Relaxed point defects in Ca2Hf3O8 (C2/m)

Each is one defect in a periodic cell, named by the atoms that it adds and removes. Nearby atoms may have rearranged, and its site needn't be the most stable one. Unless it was free, the lattice is the bulk crystal's, which may come from another functional.

One interstitial B atom (BCa10Hf15O40, atomic moments summing to 0.6 μB), loosely relaxed in r2SCAN:
66
Lattice="-7.5706 -3.2247 5.0289 9.3758 0 5.0158 -5.6488 9.674 0.0044" pbc="T T T"
Hf -5.605 9.64 0.021
O -1.41 1.315 0.361
Ca -3.433 6.448 0.771
O 0.257 0.038 2.072
B -3.457 2.78 2.08
O -4.937 3.134 2.088
O 0.097 3.183 2.114
O -5.243 6.451 2.238
Hf -1.339 1.715 2.376
Hf -0.964 4.827 2.487
Hf -6.535 4.955 2.53
Hf -6.577 7.983 2.51
Hf -0.948 8.174 2.488
O 3.384 0.005 2.77
O -2.645 3.707 2.843
O -7.838 6.395 2.844
O -2.316 -0.182 2.92
O -2.246 6.56 2.947
O 3.355 3.223 2.956
Ca 1.497 0.06 4.186
Ca 1.571 6.442 4.238
Ca -9.742 6.462 4.227
O -0.718 1.53 4.389
O 5.126 1.759 4.393
O -6.117 -1.841 4.496
O -0.462 -1.35 4.502
O -6.16 1.791 4.53
O -6.114 4.63 4.525
O 5.158 4.629 4.473
O -0.477 5.055 4.474
O -0.444 7.875 4.466
Ca -4.206 3.228 4.596
Hf -1.971 0.011 4.961
Hf -7.596 3.236 4.984
Hf 3.772 3.181 4.951
Hf -1.906 6.501 5.001
O -3.397 -1.405 5.502
O -9.025 1.858 5.516
O -8.981 4.652 5.517
O -3.34 7.895 5.53
O 2.378 8.182 5.527
O -3.427 1.351 5.593
O 2.334 1.818 5.574
O 2.392 4.606 5.575
O -3.326 5.099 5.563
Ca 0.293 3.219 5.737
Ca -5.459 -0.047 5.839
Ca 5.895 0.04 5.78
Ca -5.346 6.494 5.775
O -1.591 -0.005 7.046
O -7.228 3.22 7.063
O -7.224 6.468 7.148
O -1.543 6.466 7.074
O 4.059 -0.053 7.204
O -1.558 3.21 7.172
Hf -2.874 -1.711 7.453
Hf 2.763 -1.563 7.534
Hf -2.849 1.694 7.517
Hf -2.839 4.76 7.525
Hf 2.801 1.455 7.558
O -4.156 3.232 7.778
O 1.493 0 7.874
O 1.591 3.222 7.921
O -4.148 6.419 7.963
Ca -0.417 -0.047 9.305
O -2.35 5.016 9.499

One interstitial B atom (BCa10Hf15O40, charge +2, atomic moments summing to 0.6 μB), loosely relaxed in r2SCAN:
66
Lattice="-7.5706 -3.2247 5.0289 9.3758 0 5.0158 -5.6488 9.674 0.0044" pbc="T T T"
O -1.367 1.383 0.439
Ca -3.482 6.464 0.728
B -3.763 2.936 1.874
O 0.352 0.03 2.038
O 0.22 3.243 2.152
O -5.29 6.461 2.199
O -5.025 3.367 2.325
Hf -0.904 1.615 2.41
Hf -0.97 4.824 2.443
Hf -6.589 4.966 2.529
Hf -6.584 7.976 2.487
Hf -0.972 8.151 2.501
O -2.595 3.163 2.579
O 3.377 -0.006 2.81
O -7.878 6.45 2.796
O -2.248 0.01 2.881
O 3.331 3.221 2.883
O -2.281 6.449 2.923
Ca -9.765 6.431 4.197
Ca 1.574 6.409 4.216
Ca 1.551 0.001 4.264
O -0.527 1.473 4.432
O 5.138 4.621 4.428
O -0.549 4.974 4.44
O -6.121 -1.854 4.474
O -0.487 -1.371 4.466
O -6.197 1.817 4.525
O -6.225 4.675 4.55
O -0.458 7.816 4.455
Ca -4.302 3.262 4.66
Hf 3.746 3.171 4.865
Hf -1.926 0.037 4.953
Hf -7.658 3.244 4.958
Hf -1.924 6.45 4.987
O -3.384 -1.388 5.429
O -3.383 1.381 5.517
O -9.073 1.818 5.497
O -9.036 4.644 5.543
O 2.396 4.573 5.545
O -3.371 5.094 5.536
O -3.32 7.879 5.522
O 2.325 8.227 5.512
O 2.41 1.796 5.574
Ca -5.432 -0.011 5.739
O 5.513 2.25 5.716
Ca 5.948 -0.082 5.774
Ca 0.301 3.228 5.76
Ca -5.384 6.512 5.797
O -1.603 -0.028 7.03
O -1.547 6.44 7.05
O -7.276 3.162 7.055
O -1.575 3.211 7.161
O -7.264 6.476 7.227
O 4.097 -0.018 7.258
Hf -2.965 -1.723 7.359
Hf 2.816 -1.57 7.504
Hf -2.859 1.689 7.479
Hf -2.855 4.747 7.494
Hf 2.765 1.45 7.562
O -4.181 3.222 7.712
O 1.498 -0.02 7.816
O 1.544 3.219 7.907
O -4.17 6.443 7.937
Ca -0.366 -0.029 9.198
O -2.4 5.006 9.47
Hf -3.831 6.411 9.972

One interstitial B atom (BCa20Hf30O80, charge +3), loosely relaxed in r2SCAN:
131
Lattice="7.454 0 10.0402 -3.8436 6.4493 10.049 -1.9218 -12.8987 5.0245" pbc="T T T"
O 0.322 0.013 2.056
Hf -0.955 -4.778 2.499
Ca 1.483 -0.053 4.199
O -0.587 1.442 4.433
O -0.541 -7.882 4.489
O -0.526 -5.063 4.504
O -0.494 -1.404 4.483
O 2.278 -1.779 5.575
Ca 0.241 -3.227 5.791
O -1.64 -6.552 7.076
O -1.565 -0.02 7.069
O -1.753 -9.69 7.19
O -1.606 -3.256 7.213
O -1.56 3.199 7.197
O 4.049 0.044 7.287
Hf 2.69 1.506 7.288
Hf 2.736 -4.919 7.533
Hf -2.875 -1.705 7.534
Hf -2.856 1.673 7.544
Hf -2.841 4.728 7.525
Hf 2.759 -1.532 7.582
O 1.44 -6.443 7.83
O 1.495 0.034 7.943
O 1.42 -9.657 7.979
O 1.451 -3.204 7.983
Ca 5.277 -3.264 9.239
Ca -0.409 -6.465 9.273
Ca -0.395 -0.02 9.309
O 3.202 -8.24 9.512
O -2.537 -7.948 9.462
O -2.415 -5.092 9.488
O 3.223 -4.647 9.506
O 3.244 -1.845 9.539
O -2.4 -1.418 9.516
O -2.387 1.404 9.53
O -2.377 5.003 9.516
Hf 1.823 -9.613 9.99
Hf 1.791 -3.253 10.047
Hf -3.836 -0.016 10.042
O 0.316 -11.129 10.469
O 0.316 -8.308 10.586
O 0.363 -4.658 10.563
O 0.377 -1.829 10.576
O 6.048 -1.468 10.558
O 0.444 1.824 10.635
O 3.484 2.194 10.554
Ca -1.721 -9.677 10.725
Ca 4.014 -6.433 10.794
Ca -1.656 -3.249 10.785
Ca 4.017 -0.151 10.874
Ca -1.676 3.205 10.854
B 3.62 2.844 11.767
O 2.088 -9.754 12.127
O -3.489 -6.463 12.086
O 2.133 -3.241 12.118
O -3.502 -0.015 12.118
O 2.125 -6.471 12.225
O -3.497 -3.24 12.23
O 2.125 -0.017 12.286
O -3.493 3.202 12.279
O 2.379 3.312 12.257
Hf 0.86 -7.958 12.544
Hf -4.779 -4.761 12.545
Hf -4.788 -1.722 12.533
Hf 0.819 -4.931 12.554
Hf 6.478 -1.758 12.55
Hf 0.839 -1.573 12.56
Hf 0.788 1.439 12.637
O 5.207 -9.695 12.822
O -0.457 -6.484 12.878
O 5.195 -3.253 12.864
O -0.475 -0.023 12.897
O 5.176 -6.464 12.965
O -0.476 -3.246 12.993
O 5.167 -0.049 12.961
O -0.38 3.235 12.991
O -0.432 -9.814 13.061
Ca 3.426 -9.671 14.241
Ca -2.323 -6.421 14.303
Ca 3.323 -3.238 14.298
Ca -2.36 -0.015 14.325
O 1.254 -8.263 14.53
O -4.338 -5.064 14.537
O 1.281 -4.642 14.536
O 1.29 -1.834 14.551
O 1.279 1.816 14.59
O 1.272 4.666 14.614
Ca 3.191 3.226 14.653
Hf -0.245 -9.597 15.027
Hf 5.49 -6.453 14.999
Hf -0.144 -3.229 15.059
Hf 5.498 -0.027 15.051
Hf -0.182 3.234 15.097
O 4.117 -11.556 15.509
O 4.024 -7.859 15.536
O 4.079 -5.053 15.582
O -1.579 -4.633 15.603
O -1.584 -1.824 15.585
O 4.093 -1.43 15.584
O 4.086 1.372 15.602
O -1.59 1.834 15.587
O -1.532 -8.254 15.664
Ca 2.035 -6.416 15.81
Ca -3.619 -3.232 15.833
Ca 2.068 -0.041 15.859
O 0.195 -3.217 17.139
O 0.205 3.238 17.138
O 0.187 0.013 17.247
O 0.197 -6.422 17.287
Hf 4.574 -11.32 17.49
O 2.855 -9.85 17.519
Hf 4.543 -8.072 17.498
Hf -1.097 -1.499 17.539
Hf -1.083 -4.881 17.574
Hf 4.533 -4.743 17.56
Hf -1.101 -7.893 17.684
O 3.292 3.207 17.816
O -2.386 -6.431 17.925
O 3.272 -3.23 17.896
O 3.216 -6.472 17.987
O 3.283 -0.009 18.021
Ca 1.417 -3.218 19.321
O -0.644 -4.61 19.582
Hf 3.614 6.394 20.032
Hf 3.574 -6.449 20.064
O 2.157 -7.843 20.629
O 2.169 -5.043 20.599
O 2.18 -1.412 20.597
O 2.197 1.405 20.602
Ca 0.152 -6.405 20.906
O 1.367 -6.481 23.027

One interstitial B atom (BCa20Hf30O80, charge +1), relaxed in r2SCAN:
131
Lattice="7.454 0 10.0402 -3.8436 6.4493 10.049 -1.9218 -12.8987 5.0245" pbc="T T T"
O 0.314 0.04 2.075
Hf -0.943 -4.76 2.51
Ca 1.504 -0.001 4.266
O -0.49 -7.847 4.493
O -0.476 -5.038 4.498
O -0.48 -1.416 4.498
O -0.551 1.415 4.482
O 2.282 -1.816 5.527
Ca 0.255 -3.228 5.79
O -1.709 -6.513 7.093
O -1.555 -0.009 7.098
O -1.839 -9.644 7.178
O -1.581 -3.231 7.238
O 4.048 0.004 7.198
O -1.581 3.231 7.202
Hf 2.755 -4.927 7.513
Hf 2.762 -1.531 7.528
Hf 2.754 1.514 7.497
Hf -2.857 4.764 7.547
Hf -2.857 -1.704 7.563
Hf -2.838 1.68 7.562
O 1.437 -6.433 7.811
O 1.47 -0.007 7.848
O 1.4 -9.661 7.955
O 1.464 -3.225 7.959
Ca -0.458 -6.475 9.209
Ca 5.274 -3.237 9.24
Ca -0.366 0.001 9.303
O -2.617 -7.935 9.436
O 3.193 -8.252 9.504
O -2.4 -5.062 9.521
O 3.241 -4.639 9.493
O 3.242 -1.83 9.499
O -2.382 -1.398 9.542
O -2.374 1.422 9.545
O 3.225 1.825 9.49
O -2.407 5.037 9.541
Hf 1.767 -9.661 10.019
Hf 1.799 -3.247 10.022
Hf 7.433 -0.001 10.018
Hf -3.83 -0.003 10.059
O 0.299 -8.268 10.523
O 0.368 -4.642 10.542
O 0.335 -11.083 10.55
O 0.392 -1.818 10.562
O 6.039 -1.437 10.557
O 0.471 1.838 10.641
Ca -1.696 -9.663 10.746
Ca 4.009 -6.442 10.793
Ca -1.65 -3.236 10.799
Ca 3.993 -0.026 10.785
Ca -1.618 3.229 10.853
O 2.107 -9.666 12.076
O -3.501 -6.437 12.117
O 2.147 -3.237 12.099
O -3.485 -0.003 12.122
O 2.557 3.357 12.136
O 2.114 -6.447 12.186
O -3.51 -3.217 12.24
O 2.164 -0.034 12.252
O -3.481 3.222 12.26
Hf 0.819 -7.948 12.491
Hf 0.825 -4.926 12.539
Hf 6.485 -1.729 12.549
Hf 0.868 -1.573 12.547
Hf 6.462 1.612 12.538
Hf -4.797 -4.734 12.565
Hf 0.867 1.446 12.608
O 5.196 -9.668 12.858
O -0.475 -6.442 12.853
O 5.208 -3.242 12.871
O -0.421 0 12.88
O -0.503 -9.679 12.989
O 5.201 -6.431 12.974
O -0.467 -3.217 12.979
O 5.17 -0.082 12.999
O -0.324 3.222 12.962
Ca 3.325 -9.668 14.231
Ca -2.316 -6.438 14.314
Ca 3.332 -3.243 14.294
Ca -2.329 -0.014 14.301
O 1.282 -8.249 14.458
O 1.278 -4.643 14.525
O 1.306 -1.833 14.542
O -4.357 -5.03 14.564
O 1.308 1.797 14.586
O 1.302 4.648 14.577
Ca 3.178 3.191 14.805
Hf -0.119 -9.651 14.965
Hf 5.528 -6.433 15.058
Hf -0.145 -3.23 15.053
Hf 5.514 -0.047 15.067
Hf -0.162 3.23 15.056
O 4.117 -7.845 15.446
O 4.051 -11.518 15.574
O -1.492 -8.269 15.643
O 4.098 -5.019 15.579
O -1.588 -4.623 15.586
O -1.573 -1.817 15.579
O 4.103 -1.446 15.609
O 4.087 1.333 15.645
O -1.558 1.818 15.566
Ca 2.035 -6.492 15.829
Ca -3.664 -3.198 15.865
Ca 2.077 -0.064 15.88
O 0.188 -3.216 17.128
O 0.224 3.222 17.106
B 2.008 -9.132 17.216
O 0.193 -6.38 17.263
O 0.196 -0.009 17.256
Hf 4.283 -8.106 17.47
Hf -1.054 -7.898 17.618
Hf -1.112 -4.88 17.567
Hf 4.536 -4.738 17.568
Hf -1.113 -1.515 17.561
O 3.282 3.216 17.791
O 2.88 -9.973 17.912
O -2.378 -6.459 17.911
O 3.276 -3.194 17.922
O 3.196 -6.31 18.032
O 3.29 0.001 18.042
Ca 1.397 -3.212 19.319
O -0.649 -4.613 19.559
Hf 3.584 -6.417 20.078
O 2.154 -5.011 20.628
O 2.182 -1.398 20.608
O 2.207 1.423 20.602
O 2.139 -7.803 20.658
Ca 0.153 -6.398 20.873
Hf 2.644 -1.693 22.601
O 1.343 -6.447 23.053

One interstitial C atom (CCa10Hf15O40, charge +4), loosely relaxed in r2SCAN:
66
Lattice="-7.5706 -3.2247 5.0289 9.3758 0 5.0158 -5.6488 9.674 0.0044" pbc="T T T"
O -1.077 2.089 0.469
Ca -3.576 6.437 0.74
C -0.592 3.23 0.84
O 0.303 3.224 1.812
O 0.274 0.114 2.099
O -5.294 3.272 2.056
O -5.368 6.516 2.127
Hf -6.602 4.947 2.469
Hf -6.666 7.987 2.508
Hf -1.024 8.12 2.487
O 3.291 -0.089 2.793
Hf -1.024 1.566 2.784
Hf -0.989 4.887 2.797
O -7.926 6.462 2.777
O -2.137 3.237 2.878
O 3.311 3.202 2.925
O -2.311 0.09 2.968
O -2.309 6.333 2.989
Ca -4.063 3.254 4.227
Ca -9.732 6.356 4.234
Ca 1.531 -0.011 4.316
Ca 1.543 6.539 4.345
O 5.17 4.613 4.447
O -6.111 -1.814 4.53
O -0.508 -1.403 4.462
O 5.141 1.776 4.451
O -6.067 1.854 4.504
O -6.127 4.694 4.521
O -0.554 7.834 4.469
O -0.468 1.424 4.611
O -0.473 5.03 4.632
Hf 3.706 3.223 5.009
Hf -7.387 3.299 5.035
Hf -1.949 -0.095 5.1
Hf -13.088 6.418 5.062
Hf -1.984 6.517 5.153
O -3.37 -1.466 5.506
O -8.636 1.138 5.49
O -3.319 1.412 5.51
O 2.292 4.64 5.539
Ca -5.194 0.013 5.59
O 2.315 1.818 5.559
O -9.065 4.389 5.56
O -3.383 5.063 5.575
O -3.38 7.883 5.6
O 2.213 8.498 5.569
Ca 5.73 -0.065 5.77
Ca -5.417 6.499 5.844
Ca 0.258 3.227 5.973
O -1.689 -0.062 7.059
O -7.281 3.132 7.127
O -1.617 6.447 7.138
O -7.353 6.408 7.16
O 4.05 -0.005 7.295
O -1.672 3.221 7.266
Hf -3.036 -1.768 7.537
Hf 2.789 1.552 7.531
Hf -3.005 1.717 7.519
Hf -2.946 4.748 7.532
Hf 2.72 -1.495 7.595
O 1.46 0.05 7.841
O -4.251 3.246 7.872
O 1.492 3.238 8.045
O -4.219 6.495 8.073
Ca -0.588 -0.018 8.922
O -2.437 5.034 9.567

One interstitial C atom (CCa10Hf15O40, charge +1, atomic moments summing to 0.6 μB), loosely relaxed in r2SCAN:
66
Lattice="-7.5706 -3.2247 5.0289 9.3758 0 5.0158 -5.6488 9.674 0.0044" pbc="T T T"
O -1.434 1.345 0.469
Ca -3.472 6.418 0.734
C -3.38 3.252 1.777
O 0.296 0.055 2.072
O 0.141 3.221 2.127
O -4.808 3.272 2.105
O -5.279 6.501 2.205
Hf -1.042 1.639 2.461
Hf -1.035 4.813 2.45
Hf -6.55 4.986 2.533
Hf -6.606 7.993 2.501
Hf -0.987 8.153 2.489
O 3.374 -0.007 2.785
O -7.86 6.428 2.843
O -2.298 -0.024 2.923
O 3.342 3.208 2.942
O -2.293 6.46 2.933
O -2.568 3.226 2.957
Ca 1.533 0.025 4.248
Ca 1.547 6.426 4.213
Ca -9.764 6.444 4.251
O 5.111 1.772 4.421
O 5.098 4.665 4.425
O -0.519 5.009 4.441
O -6.132 -1.844 4.5
O -0.479 -1.376 4.482
O -0.549 1.454 4.455
O -6.148 1.807 4.529
O -6.127 4.661 4.525
O -0.477 7.841 4.46
Ca -4.241 3.228 4.605
Hf 3.742 3.208 4.926
Hf -1.941 -0.004 5
Hf -7.587 3.251 4.993
Hf -1.913 6.456 5.008
O -3.364 -1.42 5.503
O -3.401 1.348 5.545
O -8.993 1.863 5.473
O -9.002 4.641 5.524
O -3.331 7.88 5.537
O 2.318 8.224 5.527
O 2.359 1.831 5.602
O 2.374 4.617 5.583
O -3.354 5.091 5.559
Ca 5.899 0.002 5.74
Ca -5.423 -0.04 5.806
Ca 0.303 3.234 5.769
Ca -5.364 6.498 5.793
O -1.599 -0.011 7.06
O -7.274 3.169 7.081
O -1.551 6.447 7.074
O 4.077 -0.027 7.225
O -1.573 3.22 7.171
O -7.248 6.428 7.184
Hf -2.877 -1.724 7.474
Hf 2.789 -1.563 7.526
Hf -2.861 1.699 7.487
Hf -2.861 4.753 7.52
Hf 2.763 1.442 7.577
O -4.186 3.229 7.727
O 1.493 -0.015 7.876
O 1.616 3.24 7.924
O -4.171 6.44 7.963
Ca -0.468 -0.019 9.382
O -2.408 5.012 9.503
Hf -3.843 6.423 10.016

One interstitial C atom (CCa10Hf15O40, charge +3, atomic moments summing to 0.7 μB), loosely relaxed in r2SCAN:
66
Lattice="-7.5706 -3.2247 5.0289 9.3758 0 5.0158 -5.6488 9.674 0.0044" pbc="T T T"
O -1.028 2.052 0.519
Ca -3.592 6.457 0.758
O 0.323 3.224 1.982
O 0.274 0.083 2.095
O -5.309 3.273 2.064
O -5.38 6.505 2.152
Hf -6.628 4.944 2.489
Hf -6.672 7.996 2.506
Hf -1.024 8.107 2.486
Hf -1.034 1.615 2.727
Hf -1.009 4.84 2.728
O 3.309 -0.07 2.793
O -7.946 6.467 2.783
O -2.201 3.234 2.915
O 3.343 3.213 2.944
O -2.308 0.088 2.964
O -2.319 6.336 2.968
Ca -4.1 3.25 4.249
Ca -9.754 6.372 4.24
Ca 1.521 -0.008 4.299
Ca 1.518 6.52 4.332
O -6.064 -1.839 4.493
O -0.523 -1.401 4.467
O 5.156 1.785 4.466
O -6.05 1.858 4.479
O 5.176 4.625 4.467
O -6.175 4.668 4.53
O -0.563 7.834 4.472
O -0.477 1.429 4.583
O -0.486 5.019 4.593
Hf -7.433 3.237 5.042
Hf 3.713 3.229 5.022
Hf -7.466 -3.203 5.052
Hf -1.95 -0.061 5.094
Hf -1.987 6.481 5.111
O -3.365 -1.45 5.522
O -8.592 1.181 5.547
O -3.337 1.415 5.533
O 2.318 1.818 5.546
O 2.287 4.641 5.545
Ca -5.25 0.007 5.639
O -9.079 4.397 5.553
O -3.408 5.058 5.582
O -3.379 7.868 5.577
O 2.213 8.491 5.557
Ca 5.746 -0.064 5.768
C -7.905 0.006 5.75
Ca -5.427 6.487 5.824
Ca 0.255 3.225 5.939
O -1.659 -0.036 7.075
O -7.282 3.155 7.128
O -1.623 6.431 7.113
O -7.345 6.403 7.166
O 4.046 -0.009 7.263
O -1.662 3.238 7.26
Hf -3.005 -1.752 7.54
Hf 2.781 1.542 7.522
Hf -2.983 1.726 7.53
Hf -2.956 4.749 7.545
Hf 2.724 -1.505 7.572
O 1.455 0.037 7.808
O -4.252 3.239 7.889
O 1.471 3.219 8.034
O -4.229 6.501 8.052
Ca -0.545 -0.007 9.001
O -2.464 5.05 9.571

One interstitial C atom (CCa20Hf30O80, charge +2), loosely relaxed in r2SCAN:
131
Lattice="7.454 0 10.0402 -3.8436 6.4493 10.049 -1.9218 -12.8987 5.0245" pbc="T T T"
O 0.339 0.054 2.094
Hf -0.939 -4.757 2.505
Ca 1.515 -0.001 4.293
O -0.527 -7.856 4.514
O -0.505 -5.042 4.509
O -0.489 -1.391 4.5
O -0.567 1.456 4.486
O 2.281 -1.831 5.514
Ca 0.254 -3.226 5.791
O -1.6 -6.498 7.104
O -1.564 -0.005 7.097
O -1.736 -9.671 7.219
O -1.594 -3.237 7.232
O 4.055 -0.016 7.172
O -1.569 3.217 7.224
Hf -2.843 -11.314 7.509
Hf -2.847 -8.026 7.51
Hf 2.762 -4.929 7.514
Hf 2.76 -1.539 7.515
Hf 2.775 1.495 7.468
Hf -2.863 -1.689 7.559
Hf -2.852 1.686 7.574
Hf -2.839 4.749 7.555
O 1.453 -6.439 7.826
O 1.465 -0.014 7.799
O 1.438 -9.673 7.953
O 1.465 -3.229 7.958
Ca 5.273 -3.234 9.244
Ca -0.382 -6.424 9.288
Ca -0.354 -0.003 9.285
O 3.188 1.768 9.449
O 3.213 -8.255 9.502
O -2.49 -7.9 9.511
O -2.411 -5.053 9.52
O 3.245 -4.634 9.493
O 3.247 -1.822 9.49
O -2.386 -1.404 9.541
O -2.378 1.412 9.554
O -2.386 5.028 9.551
Hf 1.788 -9.662 10.024
Hf 1.812 -3.233 10.019
Hf -3.825 -0.01 10.073
O 0.341 -11.073 10.528
O 0.343 -8.26 10.53
O 0.375 -4.622 10.555
O 0.396 -1.813 10.558
O 6.049 -1.434 10.574
O 0.469 1.835 10.638
Ca -1.657 -9.668 10.795
Ca 4.009 -6.439 10.784
Ca -1.651 -3.227 10.816
Ca 3.996 -0.026 10.774
Ca -1.614 3.216 10.849
O 2.117 -9.675 12.085
O -3.491 -6.447 12.127
O 2.162 -3.226 12.099
O -3.497 -0.002 12.141
O 2.137 -6.435 12.197
O 2.157 -0.028 12.248
O 2.649 3.234 12.198
O -3.515 -3.218 12.261
O -3.486 3.232 12.277
Hf 0.859 -7.946 12.497
Hf 0.84 -4.92 12.543
Hf 0.878 -1.584 12.543
Hf -4.802 -4.737 12.582
Hf 6.477 -1.73 12.564
Hf 0.826 1.419 12.609
O -0.453 -6.441 12.839
O 5.193 -9.68 12.899
O 5.21 -3.235 12.883
O -0.44 -0.025 12.882
O -0.494 -9.675 12.983
O 5.178 -6.435 12.987
O -0.457 -3.219 12.983
O 5.18 -0.008 12.989
O -0.321 3.219 12.956
Ca -2.284 -6.448 14.308
Ca 3.337 -3.229 14.305
Ca -2.341 -0.026 14.318
Ca 3.275 -9.678 14.36
O 1.269 -8.225 14.48
O 1.303 -4.633 14.53
O 1.318 -1.828 14.542
O -4.335 -5.051 14.568
O 1.305 1.792 14.573
O 1.301 4.646 14.571
Ca 3.178 3.223 14.761
Hf -0.11 -9.676 14.932
Hf 5.502 -6.426 15.018
Hf -0.129 -3.22 15.051
Hf 5.51 -0.016 15.074
Hf -0.159 3.213 15.057
O 4.089 -11.527 15.588
O 4.067 -7.829 15.592
O 4.091 -5.029 15.605
O -1.552 -4.636 15.586
O -1.566 -1.825 15.583
O 4.106 -1.427 15.606
O 4.086 1.362 15.643
O -1.563 1.81 15.565
O -1.458 -8.291 15.663
Ca 2.057 -6.429 15.809
Ca -3.599 -3.223 15.84
Ca 2.08 -0.049 15.873
C 2.025 -9.687 16.856
O 0.216 -3.219 17.128
O 0.226 3.216 17.1
O 0.219 -6.418 17.277
O 0.206 -0.006 17.251
Hf -1.102 -7.873 17.634
Hf -1.064 -4.866 17.57
Hf 4.539 -4.719 17.587
Hf -1.098 -1.511 17.567
O 3.285 3.224 17.816
O 2.854 -9.683 17.891
O -2.379 -6.434 17.909
O 3.277 -3.206 17.923
O 3.248 -6.444 18.022
O 3.289 -0.003 18.051
Ca 1.404 -3.206 19.338
O -0.62 -4.616 19.563
Hf 3.597 -6.427 20.105
Hf 3.611 6.427 20.06
O 2.179 -5.021 20.63
O 2.182 -1.402 20.624
O 2.207 1.421 20.611
O 2.166 -7.814 20.662
Ca 0.162 -6.405 20.874
Hf 2.632 -1.71 22.609
O 1.355 -6.46 23.063

One interstitial C atom (CCa20Hf30O80, atomic moments summing to 1.3 μB), loosely relaxed in r2SCAN:
131
Lattice="7.454 0 10.0402 -3.8436 6.4493 10.049 -1.9218 -12.8987 5.0245" pbc="T T T"
C 0.7 0.136 2
O 1.215 -1.019 2.265
Hf -0.885 -1.783 2.525
Ca 1.586 0.002 4.446
O -0.503 -7.886 4.488
O -0.514 -5.067 4.501
O -0.492 -1.433 4.512
O -0.482 1.418 4.498
Hf -1.925 -6.479 5.03
O 2.305 -1.837 5.587
Ca 0.282 -3.247 5.793
O -1.583 -6.45 7.083
O -1.57 0.007 7.073
O -1.591 -9.628 7.193
O -1.58 -3.218 7.205
O 4.062 0.02 7.207
O -1.584 3.217 7.175
Hf -2.851 -11.172 7.531
Hf 2.765 -4.918 7.541
Hf -2.867 -1.688 7.52
Hf 2.788 -1.516 7.554
Hf 2.774 1.545 7.562
O 1.461 -6.433 7.85
O 1.48 0.008 7.845
O 1.465 -9.66 7.989
O 1.471 -3.209 7.989
Ca -0.396 -6.441 9.274
Ca 5.273 -3.237 9.272
Ca -0.393 0.031 9.277
O -2.456 5.071 9.442
O 3.227 -8.235 9.512
O -2.408 -7.852 9.512
O -2.405 -5.031 9.499
O 3.231 -4.628 9.528
O 3.262 -1.808 9.54
O -2.406 -1.392 9.509
O -2.428 1.433 9.513
O 3.226 1.833 9.548
Hf 1.815 -9.649 10.055
Hf 1.809 -3.215 10.053
O 0.38 -11.043 10.607
O 0.373 -8.244 10.573
O 0.372 -4.62 10.566
O 0.38 -1.795 10.562
O 6.089 -1.411 10.582
O 0.356 1.843 10.572
Ca -1.635 -9.66 10.805
Ca 3.98 -6.458 10.798
Ca -1.637 -3.209 10.782
Ca 4.003 0.004 10.855
Ca -1.695 3.305 10.853
O 2.145 -9.647 12.132
O -3.504 -6.445 12.072
O 2.138 -3.213 12.121
O -3.527 -0.026 12.11
O 2.14 3.237 12.121
O 2.121 -6.435 12.24
O -3.507 -3.208 12.186
O 2.131 0.013 12.245
O -3.546 3.048 12.218
Hf 0.825 -7.958 12.566
Hf 0.827 -4.914 12.557
Hf 6.426 -4.812 12.552
Hf 0.832 -1.509 12.557
Hf 0.825 1.542 12.553
O 5.193 -9.689 12.83
O -0.47 -6.433 12.879
O 5.203 -3.219 12.877
O -0.463 0.01 12.867
O -0.469 -9.659 13.014
O 5.149 -6.503 12.998
O -0.473 -3.211 12.994
O 5.27 -0.014 12.96
O -0.456 3.231 13.023
Ca 3.328 -9.652 14.287
Ca -2.347 -6.438 14.291
Ca 3.321 -3.217 14.3
Ca -2.329 0.005 14.291
Ca 3.331 3.214 14.289
O -4.361 -5.027 14.454
O 1.299 -4.622 14.544
O 1.297 -1.809 14.543
O 1.31 1.804 14.547
O 1.3 -8.244 14.551
O 1.332 4.614 14.564
Hf 5.539 -0.003 15.034
Hf -0.139 -9.642 15.086
Hf -0.139 -3.219 15.064
Hf -0.106 3.215 15.083
O 4.097 -11.489 15.577
O -1.567 -8.224 15.624
O 4.077 -7.863 15.588
O 4.103 -5.042 15.568
O -1.56 -4.64 15.612
O -1.571 -1.813 15.586
O 4.103 -1.404 15.572
O 4.103 1.398 15.567
O -1.551 1.813 15.6
Ca 2.071 -6.436 15.827
Ca -3.584 -3.263 15.836
Ca 2.075 -0.002 15.832
O 0.228 -3.194 17.128
O 0.234 3.22 17.157
O 0.231 -6.439 17.271
O 0.207 0.005 17.26
Hf 4.59 4.732 17.508
Hf 4.556 -8.137 17.573
Hf -1.086 -7.947 17.615
Hf -1.052 -4.903 17.603
Hf 4.575 -4.737 17.552
Hf -1.099 -1.515 17.572
Hf 4.574 1.692 17.561
O 3.287 -9.682 17.903
O 3.287 -3.21 17.87
O 3.28 3.227 17.856
O 3.269 -6.434 17.993
O 3.272 0.003 18.006
O -2.282 -6.398 18.077
Ca 1.421 -3.193 19.296
O -0.573 -4.576 19.585
Hf 3.613 -6.44 20.051
Hf 3.61 0.011 20.081
O 2.188 -5.027 20.545
O 2.184 -7.855 20.56
O 2.177 -1.408 20.593
O 2.137 1.381 20.599
Ca 0.152 -6.435 20.804
Hf 2.672 -4.726 22.517
Hf 2.635 -1.701 22.585
O 1.307 -6.434 22.928
Hf 1.6 -6.418 24.92
